Relaxed structures from a DFT study of W on In's site next to a vacancy of In in InGaZnO4 (P2/m)

They can include metastable forms and reference structures, such as a clean host or a free molecule. Learned potentials proposed many of the starting structures, and made any amorphous part.

A periodic cell (Ga24In22O96WZn24, charge +1, net moment 1 μB), relaxed in HSE06:
167
Lattice="-9.4983 3.2922 -8.6329 -2.0037 -9.8765 8.6329 -7.7547 6.5843 8.6329" pbc="T T T"
O -11.444 4.929 -5.47
O -8.606 3.289 -5.343
In -10.505 0.011 -4.297
In -7.628 1.655 -4.327
In -10.502 3.316 -4.331
O -6.637 0 -3.335
O -12.402 3.302 -3.315
O -9.543 -1.637 -3.187
O -9.552 1.661 -3.195
Zn -6.686 -0.007 -1.356
Ga -9.547 -1.642 -1.255
Zn -12.462 0.004 -1.302
Ga -9.543 1.652 -1.26
Zn -12.443 3.299 -1.333
Zn -6.708 3.289 -1.337
Ga -9.554 4.96 -1.318
Zn -12.43 6.595 -1.346
Ga -15.285 8.232 -1.266
Ga -3.81 1.612 -1.25
O -4.708 -0.062 -1.087
O -10.465 -0.002 -1.053
O -10.453 3.318 -1.057
O -10.433 -3.293 -1.044
O -7.708 -1.634 -0.901
O -7.695 1.628 -0.938
O -13.466 1.664 -0.937
O -13.465 4.948 -0.934
O -9.531 -4.953 0.923
O -3.783 -1.677 0.906
O -9.556 1.647 0.856
O -3.798 1.612 0.895
O -15.301 4.949 0.905
O -15.291 8.22 0.912
O -12.538 -3.317 0.963
O -9.562 -1.624 0.961
O -12.553 0.001 1.046
O -1.047 -0.026 1.003
O -12.516 3.303 1.05
O -9.556 4.931 1.014
O -12.535 6.594 1.043
O -6.799 -3.252 1.102
O -6.804 0.016 1.123
O -6.824 3.272 1.082
Ga -13.477 -1.664 1.245
Zn -10.603 0.017 1.228
Ga -7.738 1.643 1.248
Zn -10.556 3.287 1.226
Ga -13.449 4.949 1.207
Zn -10.561 -6.594 1.305
Ga -7.697 -4.918 1.264
Zn -10.568 -3.305 1.278
Ga -1.955 -1.652 1.282
Ga -7.729 -1.619 1.268
Zn -4.806 -0.028 1.311
Ga -13.457 1.651 1.283
Zn -16.308 6.592 1.339
Zn -4.826 -3.276 1.389
O -13.586 -1.811 3.097
O -7.695 -4.932 3.199
O -1.965 -1.641 3.207
O -7.872 1.66 3.245
O -13.528 1.785 3.164
O -7.716 4.905 3.237
O -13.452 4.954 3.159
O -13.451 8.246 3.182
O -10.599 -3.285 3.255
O -7.779 -1.581 3.269
O -4.853 -0.01 3.301
O -10.292 0.284 3.256
O -10.461 3.063 3.321
O -4.893 3.234 3.272
O -16.376 3.328 3.308
O -16.363 6.593 3.318
O -10.592 6.564 3.315
O -4.867 -3.289 3.357
In -15.358 -1.693 4.198
In -15.356 1.676 4.229
In -12.562 3.272 4.229
In -6.76 -6.586 4.344
In -9.645 -4.931 4.285
In -12.51 -3.189 4.28
In -9.679 -1.68 4.321
In -3.884 -1.641 4.349
In -6.739 0.018 4.298
In -3.851 1.646 4.288
In -6.747 3.278 4.315
In -9.611 4.94 4.312
In -15.384 4.95 4.311
In -12.504 6.581 4.278
In -3.883 -4.941 4.376
In -6.764 -3.293 4.357
W -9.736 1.59 4.368
O -8.672 -6.573 5.311
O -14.415 -3.295 5.314
O -8.658 -3.296 5.324
O -2.905 -3.284 5.34
O -8.74 0.273 5.348
O -8.719 3.115 5.27
O -14.402 3.302 5.323
O -11.544 4.826 5.345
O -5.816 -8.262 5.435
O -2.892 -6.594 5.351
O -11.562 -4.918 5.401
O -5.841 -1.618 5.447
O -17.259 1.642 5.438
O -5.821 1.632 5.417
O -5.819 -4.945 5.466
O -11.406 -1.768 5.452
O -14.594 -0.009 5.453
O -11.123 1.717 5.503
Zn -2.946 -6.593 7.348
Zn -8.707 -3.303 7.313
Ga -11.511 -1.649 7.316
Zn -14.448 3.306 7.299
Zn -8.687 3.273 7.327
Ga -11.548 4.887 7.343
Zn -8.689 6.568 7.327
Ga -5.824 -4.95 7.417
Ga -5.812 -1.644 7.408
Zn -8.685 0.012 7.428
Ga -17.278 1.644 7.386
Ga -5.808 1.651 7.378
Zn -14.39 0.009 7.471
O -12.414 0.008 7.535
O -12.459 3.246 7.531
O -6.722 3.299 7.53
O -6.737 -6.618 7.579
O -12.452 -3.283 7.617
O -6.733 -3.286 7.579
O -18.197 -0.001 7.567
O -6.728 0.01 7.564
Ga -11.52 1.634 7.56
O -9.716 4.9 7.616
O -3.973 -8.257 7.672
O -9.737 -4.945 7.722
O -3.975 -4.935 7.7
O -15.452 -1.637 7.711
O -9.678 -1.635 7.728
O -15.436 1.664 7.735
O -9.682 1.652 7.817
O -5.839 -4.95 9.506
O -5.807 -1.643 9.541
O -11.537 -1.628 9.584
O -11.558 1.653 9.6
O -8.815 -3.312 9.713
O -14.52 0.01 9.67
O -8.79 -0.007 9.717
O -8.787 3.309 9.701
Ga -3.955 -8.241 9.864
Zn -6.828 -6.614 9.915
Ga -9.725 -4.953 9.893
Zn -12.556 -3.277 9.933
Zn -6.828 -3.297 9.932
Ga -9.706 -1.656 9.912
Ga -15.455 -1.646 9.876
Ga -9.687 1.654 9.934
Zn -12.547 -0.02 10.034
Zn -6.803 0.008 9.966
O -6.841 -3.292 11.932
O -9.699 -1.656 11.858
O -9.716 1.652 11.856
O -12.604 -0.002 11.994
In -8.731 -3.294 12.968
In -11.625 -1.659 12.985
In -8.755 -0.002 12.977
O -7.786 -4.957 14.048
O -10.642 -3.325 13.963

A periodic cell (Ga24In22O96WZn24), relaxed in HSE06:
167
Lattice="-9.4983 3.2922 -8.6329 -2.0037 -9.8765 8.6329 -7.7547 6.5843 8.6329" pbc="T T T"
O -11.44 4.925 -5.469
O -8.611 3.287 -5.344
In -10.499 0.006 -4.294
In -7.624 1.648 -4.346
In -10.5 3.32 -4.325
O -6.638 -0.004 -3.339
O -12.4 3.311 -3.312
O -9.542 -1.637 -3.178
O -9.544 1.658 -3.197
Zn -6.684 -0.004 -1.363
Zn -6.699 3.289 -1.354
Zn -12.46 0.004 -1.304
Ga -3.813 1.619 -1.262
Ga -9.535 1.655 -1.263
Zn -12.441 3.305 -1.328
Ga -9.549 4.962 -1.321
Zn -12.43 6.6 -1.331
Ga -15.295 8.228 -1.257
Ga -9.545 -1.638 -1.249
O -4.705 -0.058 -1.086
O -10.462 0.005 -1.051
O -10.445 3.319 -1.067
O -10.437 -3.281 -1.023
O -13.462 1.664 -0.951
O -7.707 -1.623 -0.891
O -7.687 1.633 -0.937
O -13.472 4.95 -0.93
O -9.543 -4.948 0.943
O -12.537 -3.322 0.945
O -3.783 -1.666 0.913
O -3.803 1.63 0.902
O -9.547 1.651 0.857
O -15.302 4.922 0.923
O -15.306 8.213 0.937
O -9.559 -1.612 0.972
O -12.554 0.002 1.04
O -1.058 -0.025 1.007
O -12.505 3.307 1.02
O -9.551 4.927 1.004
O -6.794 -3.24 1.112
O -6.798 0.023 1.129
O -6.809 3.277 1.093
O -12.53 6.585 1.051
Ga -7.695 -4.923 1.237
Ga -13.481 -1.669 1.238
Zn -10.604 0.025 1.235
Zn -10.552 3.287 1.231
Ga -13.447 4.945 1.21
Zn -10.567 -6.594 1.3
Zn -10.57 -3.297 1.276
Ga -1.956 -1.651 1.29
Ga -7.725 -1.611 1.274
Zn -4.8 -0.014 1.317
Ga -13.458 1.656 1.276
Ga -7.729 1.651 1.254
Zn -16.307 6.576 1.336
Zn -4.823 -3.271 1.389
O -13.597 -1.854 3.07
O -13.539 1.831 3.133
O -7.695 -4.92 3.192
O -1.962 -1.641 3.214
O -7.863 1.668 3.249
O -7.728 4.907 3.232
O -13.446 4.951 3.16
O -13.452 8.238 3.171
O -10.598 -3.277 3.255
O -7.774 -1.57 3.275
O -4.845 0.008 3.307
O -10.286 0.291 3.259
O -10.456 3.065 3.322
O -4.865 3.286 3.309
O -16.362 6.572 3.32
O -10.591 6.559 3.311
O -4.86 -3.281 3.358
O -16.353 3.277 3.352
In -12.565 3.266 4.236
In -6.76 -6.585 4.313
In -9.642 -4.929 4.272
In -12.51 -3.176 4.281
In -9.674 -1.677 4.323
In -15.306 -1.603 4.292
In -6.731 0.028 4.306
In -15.314 1.597 4.322
In -3.844 1.675 4.294
In -6.733 3.294 4.311
In -15.38 4.926 4.316
In -9.609 4.941 4.315
In -12.506 6.581 4.266
In -3.88 -4.943 4.367
In -6.761 -3.292 4.355
In -3.88 -1.632 4.355
W -9.732 1.596 4.376
O -8.669 -6.577 5.295
O -2.897 -6.592 5.349
O -14.393 -3.302 5.338
O -8.657 -3.296 5.323
O -2.901 -3.284 5.338
O -8.737 0.277 5.35
O -8.717 3.114 5.273
O -14.384 3.317 5.349
O -11.541 4.827 5.347
O -5.818 -8.262 5.422
O -11.554 -4.915 5.398
O -5.835 -1.615 5.441
O -14.645 -0.005 5.41
O -5.819 1.642 5.421
O -5.816 -4.948 5.453
O -11.394 -1.769 5.457
O -17.32 1.654 5.469
O -11.119 1.721 5.51
Zn -2.946 -6.595 7.345
Zn -8.711 -3.299 7.317
Ga -11.519 -1.638 7.317
Zn -14.43 0.01 7.285
Zn -14.447 3.306 7.316
Zn -8.689 3.269 7.33
Ga -11.546 4.89 7.341
Zn -8.69 6.568 7.325
Ga -5.825 -4.95 7.408
Ga -5.812 -1.646 7.409
Zn -8.68 0.012 7.439
Ga -17.285 1.646 7.395
Ga -5.812 1.645 7.381
O -6.728 0.008 7.543
O -12.452 3.249 7.548
O -6.737 -6.618 7.559
O -12.445 -3.282 7.622
O -6.735 -3.287 7.552
O -18.206 -0.002 7.602
O -12.425 0.008 7.574
Ga -11.527 1.627 7.569
O -6.731 3.285 7.568
O -9.716 4.897 7.616
O -3.98 -8.26 7.667
O -9.731 -4.953 7.713
O -3.973 -4.934 7.688
O -9.682 -1.626 7.726
O -15.468 -1.655 7.754
O -9.685 1.648 7.823
O -15.448 1.683 7.774
O -5.84 -4.944 9.477
O -5.807 -1.649 9.51
O -11.535 -1.632 9.591
O -11.553 1.657 9.611
O -8.823 -3.312 9.684
O -14.531 0.011 9.688
O -8.777 -0.009 9.724
O -8.793 3.308 9.71
Ga -15.455 -1.64 9.845
Ga -3.959 -8.238 9.869
Ga -9.721 -4.953 9.895
Zn -12.554 -3.28 9.929
Zn -6.832 -3.298 9.945
Ga -9.707 -1.657 9.916
Ga -9.685 1.649 9.94
Zn -6.813 -6.59 9.962
Zn -12.571 -0.022 9.994
Zn -6.791 -0.019 10.021
O -6.892 -3.292 11.904
O -9.706 -1.657 11.855
O -9.706 1.645 11.861
O -12.599 -0.001 11.975
In -8.725 -3.293 12.981
In -11.625 -1.656 12.972
In -8.746 -0.016 12.986
O -10.65 -3.321 13.964
O -7.848 -4.969 14.08

A periodic cell (Ga24In22O96WZn24, charge -1, net moment 1 μB), relaxed in HSE06:
167
Lattice="-9.4983 3.2922 -8.6329 -2.0037 -9.8765 8.6329 -7.7547 6.5843 8.6329" pbc="T T T"
O -11.435 4.93 -5.456
O -8.609 3.294 -5.336
In -10.497 0.003 -4.307
In -7.624 1.648 -4.34
In -10.499 3.321 -4.311
O -6.644 0.001 -3.329
O -12.402 3.305 -3.308
O -9.545 -1.637 -3.182
O -9.544 1.654 -3.198
Zn -6.688 0 -1.351
Zn -6.698 3.291 -1.355
Zn -12.457 0.003 -1.316
Ga -3.811 1.629 -1.265
Ga -9.541 1.661 -1.257
Zn -12.444 3.302 -1.313
Ga -9.554 4.958 -1.3
Zn -12.436 6.595 -1.327
Ga -15.298 8.231 -1.258
Ga -9.547 -1.635 -1.25
O -10.464 0.01 -1.051
O -4.713 -0.029 -1.055
O -10.45 3.314 -1.078
O -10.441 -3.28 -1.032
O -13.463 1.653 -0.955
O -7.711 -1.622 -0.898
O -7.693 1.642 -0.939
O -13.472 4.951 -0.931
O -9.551 -4.941 0.947
O -3.781 -1.645 0.926
O -3.794 1.644 0.916
O -9.548 1.662 0.868
O -15.297 4.923 0.93
O -15.309 8.22 0.941
O -12.532 -3.318 0.95
O -9.56 -1.61 0.956
O -12.553 0.001 1.042
O -1.053 -0.014 1.012
O -12.513 3.302 0.994
O -9.552 4.924 0.978
O -6.797 -3.249 1.093
O -6.801 0.022 1.108
O -6.804 3.278 1.088
O -12.541 6.579 1.058
Ga -7.7 -4.926 1.23
Ga -13.475 -1.665 1.245
Ga -13.447 4.933 1.242
Zn -10.568 -6.588 1.308
Zn -10.567 -3.288 1.295
Zn -4.811 -3.282 1.342
Ga -7.724 -1.618 1.28
Ga -1.952 -1.649 1.277
Zn -10.602 0.028 1.252
Zn -4.805 -0.001 1.324
Ga -13.468 1.656 1.279
Ga -7.726 1.651 1.259
Zn -10.563 3.29 1.298
Zn -16.309 6.575 1.333
O -13.594 -1.854 3.077
O -13.582 1.844 3.118
O -7.698 -4.926 3.184
O -1.953 -1.637 3.209
O -7.824 1.654 3.243
O -13.44 4.933 3.183
O -7.737 4.903 3.226
O -13.455 8.234 3.175
O -10.588 -3.253 3.272
O -4.856 -3.279 3.331
O -7.754 -1.602 3.251
O -4.855 0.014 3.315
O -10.277 0.282 3.26
O -10.553 3.155 3.333
O -16.36 3.282 3.344
O -4.861 3.291 3.311
O -16.354 6.571 3.319
O -10.596 6.569 3.299
In -6.758 -6.586 4.302
In -9.642 -4.917 4.279
In -3.879 -4.941 4.335
In -6.757 -3.292 4.331
In -12.502 -3.169 4.297
In -15.308 -1.602 4.293
In -3.879 -1.633 4.338
In -6.745 0.016 4.336
In -15.324 1.599 4.313
W -9.693 1.61 4.332
In -3.847 1.674 4.305
In -12.536 3.208 4.305
In -6.73 3.293 4.312
In -15.367 4.918 4.317
In -9.641 4.931 4.309
In -12.507 6.57 4.278
In -9.657 -1.644 4.365
O -8.665 -6.573 5.295
O -2.903 -6.592 5.335
O -14.394 -3.298 5.34
O -8.645 -3.299 5.325
O -2.9 -3.288 5.324
O -8.703 0.16 5.349
O -8.699 3.113 5.268
O -5.818 -8.251 5.42
O -11.552 -4.913 5.409
O -5.81 -4.948 5.44
O -5.822 -1.632 5.441
O -14.659 -0.002 5.411
O -5.806 1.653 5.432
O -14.397 3.308 5.362
O -11.546 4.908 5.397
O -11.397 -1.781 5.484
O -17.334 1.652 5.457
O -11.218 1.855 5.485
Zn -2.945 -6.594 7.334
Zn -8.71 -3.302 7.313
Ga -11.526 -1.636 7.34
Zn -14.427 0.01 7.285
Zn -14.448 3.307 7.328
Zn -8.692 3.267 7.318
Zn -8.694 6.57 7.316
Ga -5.819 -4.947 7.396
Ga -5.811 -1.648 7.407
Zn -8.682 0.005 7.377
Ga -17.292 1.648 7.382
Ga -11.512 1.645 7.41
Ga -5.807 1.648 7.385
Ga -11.549 4.914 7.351
O -6.719 0.01 7.549
O -6.734 -6.609 7.56
O -12.457 -3.286 7.632
O -6.734 -3.293 7.551
O -18.21 0.001 7.6
O -12.425 0.02 7.572
O -12.457 3.274 7.587
O -6.73 3.288 7.577
O -9.71 4.901 7.646
O -3.979 -8.256 7.663
O -9.728 -4.953 7.71
O -3.969 -4.935 7.682
O -9.681 -1.636 7.744
O -15.472 -1.655 7.755
O -9.68 1.643 7.798
O -15.46 1.677 7.769
O -5.831 -4.941 9.478
O -5.817 -1.653 9.497
O -11.542 -1.632 9.577
O -11.546 1.659 9.593
O -8.823 -3.317 9.686
O -14.535 0.008 9.685
O -8.779 -0.008 9.72
O -8.792 3.305 9.708
Ga -15.458 -1.643 9.849
Ga -3.954 -8.231 9.883
Ga -9.723 -4.955 9.895
Zn -12.56 -3.282 9.925
Zn -6.833 -3.3 9.941
Ga -9.707 -1.653 9.893
Ga -9.697 1.645 9.905
Zn -6.809 -6.582 9.966
Zn -12.562 0.003 9.957
Zn -6.799 -0.018 10.008
O -9.713 -1.659 11.84
O -9.704 1.646 11.846
O -6.901 -3.299 11.9
O -12.602 -0.002 11.954
In -8.739 -3.297 12.968
In -11.63 -1.657 12.957
In -8.752 -0.012 12.969
O -10.66 -3.327 13.955
O -7.853 -4.964 14.08

A periodic cell (Ga24In22O96WZn24, charge +1, net moment 1 μB), relaxed in DD-r2SCAN (24.7% exact exchange):
167
Lattice="-9.4467 3.2725 -8.5453 -1.9887 -9.8174 8.5453 -7.7065 6.545 8.5453" pbc="T T T"
O -11.379 4.904 -5.418
O -8.558 3.272 -5.295
In -10.445 0.013 -4.258
In -7.585 1.647 -4.286
In -10.443 3.299 -4.29
O -6.601 0.002 -3.298
O -12.331 3.283 -3.281
O -9.489 -1.625 -3.155
O -9.498 1.653 -3.164
Zn -12.39 0.006 -1.285
Zn -6.647 -0.004 -1.334
Zn -12.371 3.281 -1.313
Zn -6.669 3.272 -1.318
Ga -9.503 4.931 -1.295
Zn -12.359 6.557 -1.325
Ga -9.495 -1.63 -1.239
Ga -9.493 1.644 -1.247
Ga -3.79 1.605 -1.235
Ga -15.197 8.185 -1.249
O -4.683 -0.057 -1.072
O -10.373 -3.272 -1.035
O -10.406 0.001 -1.045
O -10.394 3.299 -1.046
O -7.666 -1.62 -0.892
O -7.655 1.621 -0.93
O -13.392 1.656 -0.931
O -13.389 4.92 -0.93
O -9.502 1.638 0.849
O -9.475 -4.92 0.912
O -12.465 -3.294 0.948
O -3.76 -1.666 0.891
O -9.507 -1.612 0.949
O -3.773 1.605 0.885
O -15.209 4.921 0.894
O -15.201 8.174 0.9
O -12.481 0.002 1.024
O -1.04 -0.022 0.987
O -12.445 3.284 1.03
O -9.499 4.902 0.999
O -12.465 6.554 1.029
O -6.76 -3.231 1.081
O -6.765 0.019 1.105
O -6.784 3.254 1.065
Ga -7.651 -4.888 1.242
Ga -13.396 -1.652 1.223
Ga -7.683 -1.607 1.248
Zn -10.545 0.017 1.209
Ga -7.692 1.635 1.221
Zn -10.498 3.269 1.208
Ga -13.369 4.919 1.192
Zn -10.502 -6.551 1.282
Zn -10.509 -3.283 1.257
Ga -1.941 -1.639 1.254
Zn -4.779 -0.025 1.285
Ga -13.377 1.641 1.26
Zn -16.214 6.554 1.314
Zn -4.799 -3.256 1.36
O -13.501 -1.795 3.062
O -13.444 1.773 3.128
O -13.369 4.919 3.128
O -13.372 8.196 3.145
O -7.65 -4.9 3.161
O -10.537 -3.263 3.218
O -7.732 -1.571 3.227
O -1.952 -1.629 3.166
O -10.235 0.276 3.218
O -7.831 1.652 3.206
O -4.865 3.215 3.233
O -7.67 4.876 3.199
O -4.838 -3.267 3.314
O -4.824 -0.008 3.26
O -10.399 3.051 3.279
O -16.28 3.311 3.267
O -10.529 6.527 3.275
O -16.266 6.555 3.278
In -15.267 -1.682 4.149
In -9.589 -4.898 4.24
In -12.436 -3.168 4.24
In -6.699 0.018 4.249
In -3.828 1.637 4.243
In -15.266 1.668 4.178
In -12.485 3.244 4.202
In -12.43 6.541 4.234
In -6.72 -6.545 4.295
In -3.859 -4.909 4.327
In -6.725 -3.271 4.306
In -9.625 -1.664 4.275
In -3.859 -1.63 4.301
W -9.678 1.583 4.316
In -6.705 3.262 4.271
In -15.292 4.921 4.266
In -9.555 4.913 4.266
O -8.668 3.097 5.219
O -2.872 -6.553 5.296
O -8.621 -6.531 5.259
O -11.495 -4.885 5.349
O -14.333 -3.274 5.262
O -8.608 -3.271 5.27
O -2.886 -3.262 5.286
O -8.692 0.264 5.292
O -14.321 3.282 5.274
O -11.473 4.802 5.297
O -5.782 -8.211 5.379
O -5.785 -4.913 5.408
O -11.342 -1.753 5.404
O -5.806 -1.606 5.39
O -14.503 -0.007 5.395
O -17.155 1.633 5.381
O -5.789 1.623 5.361
O -11.073 1.72 5.44
Zn -8.653 -3.283 7.243
Zn -14.363 3.289 7.236
Zn -2.923 -6.551 7.275
Ga -5.79 -4.919 7.341
Ga -11.445 -1.637 7.255
Ga -5.778 -1.633 7.333
Ga -17.176 1.636 7.312
Ga -5.772 1.642 7.305
Zn -8.631 3.256 7.261
Ga -11.48 4.862 7.275
Zn -8.632 6.532 7.258
Zn -14.299 0.011 7.398
Zn -8.631 0.012 7.351
O -6.696 -6.576 7.502
O -12.38 -3.263 7.544
O -6.691 -3.265 7.502
O -18.088 0.001 7.49
O -12.339 0.013 7.463
O -6.686 0.012 7.488
Ga -11.451 1.628 7.473
O -12.385 3.23 7.457
O -6.679 3.282 7.454
O -9.657 4.874 7.541
O -3.949 -8.205 7.589
O -9.679 -4.913 7.642
O -3.952 -4.905 7.615
O -15.359 -1.623 7.631
O -9.618 -1.623 7.648
O -9.625 1.643 7.727
O -15.344 1.653 7.653
O -5.799 -4.92 9.41
O -5.769 -1.631 9.444
O -11.465 -1.616 9.478
O -11.484 1.646 9.5
O -8.76 -3.291 9.609
O -14.432 0.011 9.573
O -8.736 -0.003 9.613
O -8.732 3.29 9.593
Ga -3.926 -8.188 9.756
Zn -6.787 -6.573 9.804
Ga -9.663 -4.922 9.785
Zn -12.483 -3.256 9.822
Zn -6.786 -3.275 9.82
Ga -15.361 -1.634 9.768
Ga -9.643 -1.644 9.8
Ga -9.626 1.646 9.824
Zn -12.471 -0.015 9.918
Zn -6.763 0.01 9.852
O -9.639 -1.644 11.73
O -9.655 1.645 11.73
O -6.798 -3.272 11.804
O -12.526 -0.001 11.865
In -8.676 -3.272 12.832
In -8.699 0.001 12.842
In -11.553 -1.646 12.851
O -10.574 -3.304 13.821
O -7.733 -4.924 13.906

A periodic cell (Ga24In22O96WZn24), relaxed in DD-r2SCAN (24.7% exact exchange):
167
Lattice="-9.4467 3.2725 -8.5453 -1.9887 -9.8174 8.5453 -7.7065 6.545 8.5453" pbc="T T T"
O -11.374 4.9 -5.418
O -8.564 3.269 -5.295
In -10.44 0.008 -4.255
In -7.582 1.639 -4.305
In -10.442 3.302 -4.283
O -6.602 -0.002 -3.302
O -12.33 3.292 -3.278
O -9.491 1.65 -3.166
O -9.488 -1.626 -3.147
Zn -12.387 0.006 -1.288
Zn -6.645 -0.002 -1.341
Zn -12.369 3.287 -1.309
Zn -6.66 3.272 -1.334
Ga -9.498 4.934 -1.298
Zn -12.358 6.561 -1.31
Ga -9.493 -1.626 -1.233
Ga -9.485 1.647 -1.249
Ga -3.793 1.612 -1.246
Ga -15.207 8.181 -1.24
O -4.68 -0.053 -1.072
O -10.387 3.299 -1.056
O -10.376 -3.26 -1.014
O -10.403 0.007 -1.042
O -7.666 -1.61 -0.882
O -7.648 1.626 -0.928
O -13.387 1.655 -0.946
O -13.397 4.921 -0.925
O -9.494 1.642 0.85
O -9.488 -4.916 0.933
O -12.465 -3.299 0.931
O -3.76 -1.654 0.897
O -3.778 1.623 0.891
O -15.211 4.893 0.912
O -15.216 8.166 0.927
O -9.505 -1.6 0.961
O -12.482 0.003 1.019
O -1.051 -0.02 0.99
O -12.434 3.287 1.002
O -9.495 4.897 0.989
O -12.46 6.545 1.038
O -6.755 -3.219 1.093
O -6.759 0.026 1.111
O -6.769 3.258 1.077
Ga -7.65 -4.892 1.218
Ga -13.401 -1.655 1.217
Zn -10.547 0.025 1.216
Ga -7.684 1.643 1.226
Zn -10.495 3.269 1.212
Ga -13.368 4.914 1.196
Zn -10.508 -6.552 1.278
Zn -10.511 -3.275 1.255
Ga -7.68 -1.6 1.254
Ga -1.942 -1.639 1.262
Zn -4.775 -0.012 1.29
Ga -13.379 1.646 1.254
Zn -16.214 6.537 1.31
Zn -4.796 -3.252 1.359
O -13.515 -1.838 3.036
O -13.457 1.819 3.097
O -13.364 4.916 3.129
O -13.373 8.188 3.136
O -7.65 -4.89 3.154
O -10.537 -3.255 3.218
O -7.727 -1.56 3.233
O -1.949 -1.629 3.172
O -10.23 0.283 3.222
O -7.823 1.659 3.209
O -7.683 4.879 3.193
O -4.831 -3.259 3.315
O -4.817 0.01 3.266
O -10.395 3.052 3.28
O -16.256 3.258 3.31
O -4.836 3.269 3.268
O -16.265 6.534 3.279
O -10.528 6.521 3.272
In -9.586 -4.897 4.228
In -12.437 -3.155 4.241
In -15.217 -1.593 4.248
In -3.821 1.666 4.248
In -12.489 3.238 4.209
In -12.432 6.54 4.224
In -6.719 -6.545 4.265
In -3.857 -4.911 4.316
In -6.722 -3.27 4.305
In -9.62 -1.661 4.276
In -3.855 -1.621 4.306
In -6.692 0.027 4.258
In -15.225 1.588 4.275
W -9.675 1.589 4.325
In -6.692 3.277 4.264
In -15.288 4.897 4.269
In -9.553 4.914 4.27
O -8.618 -6.535 5.243
O -8.665 3.096 5.223
O -2.878 -6.551 5.292
O -11.487 -4.882 5.347
O -14.311 -3.283 5.286
O -8.607 -3.271 5.269
O -2.882 -3.263 5.282
O -8.689 0.269 5.295
O -14.303 3.298 5.301
O -11.471 4.802 5.3
O -5.783 -8.211 5.367
O -5.782 -4.917 5.394
O -11.33 -1.755 5.409
O -5.8 -1.604 5.384
O -14.557 -0.003 5.359
O -17.217 1.645 5.412
O -5.788 1.633 5.364
O -11.069 1.724 5.448
Zn -8.658 -3.279 7.247
Zn -14.341 0.011 7.223
Zn -2.924 -6.554 7.271
Ga -5.791 -4.918 7.331
Ga -11.454 -1.626 7.257
Ga -5.778 -1.635 7.334
Ga -17.184 1.637 7.322
Ga -5.777 1.637 7.309
Zn -14.361 3.29 7.254
Zn -8.633 3.251 7.264
Ga -11.479 4.864 7.274
Zn -8.634 6.532 7.256
Zn -8.626 0.013 7.361
O -6.696 -6.576 7.483
O -12.373 -3.263 7.549
O -6.694 -3.266 7.474
O -18.097 0 7.525
O -12.351 0.012 7.504
O -6.687 0.01 7.467
Ga -11.459 1.621 7.481
O -12.378 3.233 7.474
O -6.688 3.267 7.493
O -9.656 4.871 7.541
O -3.955 -8.208 7.584
O -9.674 -4.923 7.634
O -3.949 -4.904 7.602
O -9.623 -1.615 7.647
O -15.377 -1.644 7.673
O -9.628 1.639 7.733
O -15.358 1.675 7.693
O -5.801 -4.912 9.379
O -5.769 -1.639 9.411
O -11.463 -1.622 9.486
O -11.479 1.65 9.512
O -8.768 -3.291 9.58
O -14.444 0.012 9.585
O -8.723 -0.006 9.62
O -8.738 3.289 9.601
Ga -15.361 -1.63 9.74
Ga -3.93 -8.184 9.761
Zn -6.771 -6.548 9.849
Ga -9.659 -4.922 9.786
Zn -12.48 -3.26 9.82
Zn -6.789 -3.277 9.833
Ga -9.643 -1.645 9.803
Ga -9.624 1.641 9.83
Zn -12.495 -0.018 9.878
Zn -6.75 -0.018 9.906
O -9.646 -1.646 11.726
O -9.644 1.637 11.735
O -6.848 -3.272 11.777
O -12.522 0 11.845
In -8.671 -3.271 12.845
In -11.553 -1.644 12.837
In -8.69 -0.013 12.849
O -10.583 -3.3 13.823
O -7.797 -4.937 13.938
